Relaxed crystal structures

Hf3S5 (R-3m), relaxed in r2SCAN+rVV10:
{"group": "R-3m", "cell": {"a": 3.548, "c": 45.57}, "sites": [["Hf", "3a", 0, 0, 0], ["Hf", "6c", 0, 0, 0.1302], ["S", "3b", 0, 0, 0.5], ["S", "6c", 0, 0, 0.301], ["S", "6c", 0, 0, 0.431]]}

Hf3S5 (C2/m), relaxed in r2SCAN+rVV10:
{"group": "C2/m", "cell": {"a": 6.203, "b": 17.933, "c": 6.238, "beta": 109.28}, "sites": [["Hf", "2a", 0, 0, 0], ["Hf", "4g", 0, 0.1994, 0], ["Hf", "4g", 0, 0.3986, 0], ["Hf", "2d", 0, 0.5, 0.5], ["S", "4i", 0.7565, 0, 0.2552], ["S", "8j", 0.7473, 0.2, 0.247], ["S", "8j", 0.7513, 0.3982, 0.2594]]}

Hf3S5 (C2/c), relaxed in r2SCAN+rVV10:
{"group": "C2/c", "cell": {"a": 6.22, "b": 17.954, "c": 11.957, "beta": 89.76}, "sites": [["Hf", "4a", 0, 0, 0], ["Hf", "8f", 0.0071, 0.2001, 0.0035], ["Hf", "8f", -0.0006, 0.3992, -0.0072], ["Hf", "4e", 0, 0.3986, 0.25], ["S", "8f", 0.3307, -0.0007, 0.1285], ["S", "8f", 0.3336, 0.2019, 0.1255], ["S", "8f", 0.3339, 0.4002, 0.1247], ["S", "8f", 0.3371, 0.5994, 0.1231], ["S", "8f", 0.3285, 0.7996, 0.1256]]}

Hf3S5 (R-3m), relaxed in r2SCAN+rVV10:
{"group": "R-3m", "cell": {"a": 7.175, "c": 88.296}, "sites": [["Hf", "3a", 0, 0, 0], ["Hf", "9e", 0.5, 0, 0], ["Hf", "6c", 0, 0, 0.3664], ["Hf", "6c", 0, 0, 0.7332], ["Hf", "18h", 0.166, 0.834, 0.0666], ["Hf", "6c", 0, 0, 0.0983], ["Hf", "6c", 0, 0, 0.4666], ["Hf", "18h", 0.8319, 0.1681, 0.1336], ["S", "6c", 0, 0, 0.6831], ["S", "18h", 0.1641, 0.8359, 0.0171], ["S", "6c", 0, 0, 0.0501], ["S", "18h", 0.5018, 0.4982, 0.0494], ["S", "6c", 0, 0, 0.4162], ["S", "18h", 0.8292, 0.1708, 0.0837], ["S", "6c", 0, 0, 0.7834], ["S", "18h", 0.1667, 0.8333, 0.1161], ["S", "6c", 0, 0, 0.1497], ["S", "18h", 0.4985, 0.5015, 0.1499]]}

Hf3S5 (I41/a), relaxed in r2SCAN+rVV10:
{"group": "I4_1/a", "origin": 2, "cell": {"a": 16.056, "c": 10.178}, "sites": [["Hf", "8c", 0, 0, 0], ["Hf", "8d", 0, 0, 0.5], ["Hf", "16f", 0.0968, 0.2981, 0.0029], ["Hf", "16f", 0.3017, 0.3988, 0.0017], ["S", "16f", 0.1504, 0.9499, -0.0064], ["S", "16f", 0.35, 0.0483, -0.0046], ["S", "16f", 0.5509, 0.1499, 0.003], ["S", "16f", 0.7495, 0.2534, -0.0002], ["S", "16f", 0.9458, 0.3523, -0.006]]}

Hf3S5 (P-1), relaxed in r2SCAN+rVV10:
{"group": "P-1", "cell": {"a": 6.225, "b": 9.471, "c": 7.21, "alpha": 55.85, "beta": 106.87, "gamma": 109.23}, "sites": [["Hf", "1a", 0, 0, 0], ["Hf", "2i", 0.2003, 0.4048, -0.0014], ["Hf", "2i", 0.4096, 0.8037, 0.0003], ["Hf", "1b", 0, 0, 0.5], ["S", "2i", 0.6996, 0.8922, 0.2607], ["S", "2i", 0.8983, 0.2983, 0.258], ["S", "2i", 0.1035, 0.705, 0.2394], ["S", "2i", 0.3051, 0.0993, 0.258], ["S", "2i", 0.5023, 0.5026, 0.2463]]}

Hf3S5 (P-1), relaxed in r2SCAN+rVV10:
{"group": "P-1", "cell": {"a": 7.172, "b": 15.653, "c": 7.199, "alpha": 124.66, "beta": 89.97, "gamma": 96.53}, "sites": [["Hf", "2i", 0.2989, 0.1931, -0.021], ["Hf", "1b", 0, 0, 0.5], ["Hf", "1f", 0.5, 0, 0.5], ["Hf", "2i", 0.2997, 0.1997, 0.5053], ["Hf", "2i", 0.7971, 0.1944, 0.5015], ["Hf", "2i", 0.6003, 0.4012, 0.5071], ["Hf", "2i", 0.0946, 0.4028, 0.5132], ["S", "2i", 0.2506, 0.0022, 0.2548], ["S", "2i", 0.7502, -0.0002, 0.2384], ["S", "2i", 0.0492, 0.2007, 0.2489], ["S", "2i", 0.551, 0.2006, 0.2486], ["S", "2i", 0.3468, 0.3978, 0.2458], ["S", "2i", 0.8486, 0.4004, 0.2556], ["S", "2i", 0.6507, 0.6018, 0.251], ["S", "2i", 0.1528, 0.6037, 0.2524], ["S", "2i", 0.9564, 0.7973, 0.24], ["S", "2i", 0.4428, 0.797, 0.2395]]}

Hf3S5 (P-1), relaxed in r2SCAN+rVV10:
{"group": "P-1", "cell": {"a": 7.172, "b": 7.193, "c": 15.247, "alpha": 103.47, "beta": 90.18, "gamma": 119.98}, "sites": [["Hf", "2i", 0.7464, 0.4952, -0.002], ["Hf", "2i", 0.1494, 0.8041, 0.1999], ["Hf", "2i", 0.651, 0.7979, 0.1985], ["Hf", "2i", 0.6505, 0.3021, 0.2001], ["Hf", "2i", 0.0468, 0.5976, 0.3996], ["Hf", "2i", 0.5491, 0.1046, 0.4028], ["S", "2i", 0.9516, 0.3951, 0.1012], ["S", "2i", 0.4415, 0.3909, 0.0998], ["S", "2i", 0.9451, 0.8921, 0.0981], ["S", "2i", 0.4522, 0.9056, 0.0968], ["S", "2i", 0.3521, 0.1987, 0.2998], ["S", "2i", 0.8552, 0.1973, 0.3002], ["S", "2i", 0.3513, 0.6952, 0.2994], ["S", "2i", 0.848, 0.7053, 0.3029], ["S", "2i", 0.7522, 0.0042, 0.5007], ["S", "2i", 0.7512, 0.4995, 0.4997]]}

Hf3S5 (P21), relaxed in r2SCAN+rVV10:
{"group": "P2_1", "cell": {"a": 6.2, "b": 11.91, "c": 9.481, "beta": 109.09}, "sites": [["Hf", "2a", 0.6743, 0.1217, 0.0005], ["Hf", "2a", 0.8639, 0.1258, 0.3969], ["Hf", "2a", 0.0651, 0.1137, 0.7999], ["Hf", "2a", 0.2741, 0.1272, 0.1988], ["Hf", "2a", 0.4664, 0.125, 0.5943], ["Hf", "2a", 0.0682, 0.3902, 0.7994], ["S", "2a", 0.0066, -0.0088, -0.004], ["S", "2a", 0.2063, -0.0018, 0.4039], ["S", "2a", 0.4083, 0.0017, 0.7981], ["S", "2a", 0.5893, -0.0037, 0.1991], ["S", "2a", 0.7973, -0.0004, 0.5951], ["S", "2a", 0.3318, 0.2506, -0.0059], ["S", "2a", 0.5349, 0.2498, 0.3998], ["S", "2a", 0.7398, 0.2495, 0.7989], ["S", "2a", 0.9342, 0.2459, 0.1967], ["S", "2a", 0.1325, 0.25, 0.6025]]}

Hf3S5 (P-1), relaxed in r2SCAN+rVV10:
{"group": "P-1", "cell": {"a": 12.44, "b": 12.459, "c": 10.177, "alpha": 113.68, "beta": 114.15, "gamma": 80.35}, "sites": [["Hf", "2i", 0.4043, 0.2095, 0.8169], ["Hf", "2i", 0.7951, 0.3934, 0.5938], ["Hf", "1e", 0.5, 0.5, 0], ["Hf", "1f", 0.5, 0, 0.5], ["Hf", "1b", 0, 0, 0.5], ["Hf", "1c", 0, 0.5, 0], ["Hf", "2i", 0.9027, 0.707, 0.8069], ["Hf", "2i", 0.2996, 0.8915, 0.5945], ["Hf", "2i", 0.8995, 0.1981, 0.2986], ["Hf", "2i", 0.303, 0.398, 0.0984], ["Hf", "2i", 0.4073, 0.2051, 0.2968], ["Hf", "2i", 0.7912, 0.403, 0.0976], ["Hf", "2i", 0.4004, 0.6989, 0.798], ["Hf", "2i", 0.8036, 0.9058, 0.6117], ["S", "2i", -0.001, -0.0007, 0.2496], ["S", "2i", 0.3989, 0.1923, 0.0458], ["S", "2i", 0.799, 0.3974, 0.8485], ["S", "2i", 0.1975, 0.5957, 0.6459], ["S", "2i", 0.602, 0.8004, 0.4505], ["S", "2i", 0.5004, -0.0006, 0.2491], ["S", "2i", 0.8975, 0.2039, 0.0523], ["S", "2i", 0.2963, 0.397, 0.8404], ["S", "2i", 0.7014, 0.5991, 0.6476], ["S", "2i", 0.0935, 0.7977, 0.4415], ["S", "2i", -0.0008, 0.5008, 0.7484], ["S", "2i", 0.4035, 0.6907, 0.5411], ["S", "2i", 0.7975, 0.9011, 0.3515], ["S", "2i", 0.2046, 0.1014, 0.151], ["S", "2i", 0.6025, 0.2961, 0.9456], ["S", "2i", 0.5008, 0.5005, 0.7522], ["S", "2i", 0.8997, 0.7044, 0.5552], ["S", "2i", 0.3025, 0.8991, 0.3501], ["S", "2i", 0.7, 0.1027, 0.1553], ["S", "2i", 0.101, 0.3027, 0.9514]]}

Hf3S5 (P-1), relaxed in r2SCAN+rVV10:
{"group": "P-1", "cell": {"a": 7.229, "b": 9.47, "c": 10.174, "alpha": 105.42, "beta": 90.35, "gamma": 100.76}, "sites": [["Hf", "1a", 0, 0, 0], ["Hf", "1f", 0.5, 0, 0.5], ["Hf", "2i", 0.0976, 0.4046, 0.0966], ["Hf", "2i", 0.1953, 0.8009, 0.2005], ["Hf", "2i", 0.2896, 0.1963, 0.8036], ["Hf", "2i", 0.2924, 0.1929, 0.2932], ["Hf", "2i", 0.3892, 0.5937, 0.405], ["S", "2i", 0.0064, 0.9945, 0.7433], ["S", "2i", 0.0999, 0.3984, 0.3459], ["S", "2i", 0.1075, 0.4036, 0.8435], ["S", "2i", 0.1948, 0.7986, 0.9528], ["S", "2i", 0.2032, 0.802, 0.4497], ["S", "2i", 0.3006, 0.2039, 0.5511], ["S", "2i", 0.307, 0.2018, 0.0501], ["S", "2i", 0.4071, 0.6017, 0.651], ["S", "2i", 0.4041, 0.5999, 0.1505], ["S", "2i", 0.496, 0.9992, 0.7534]]}
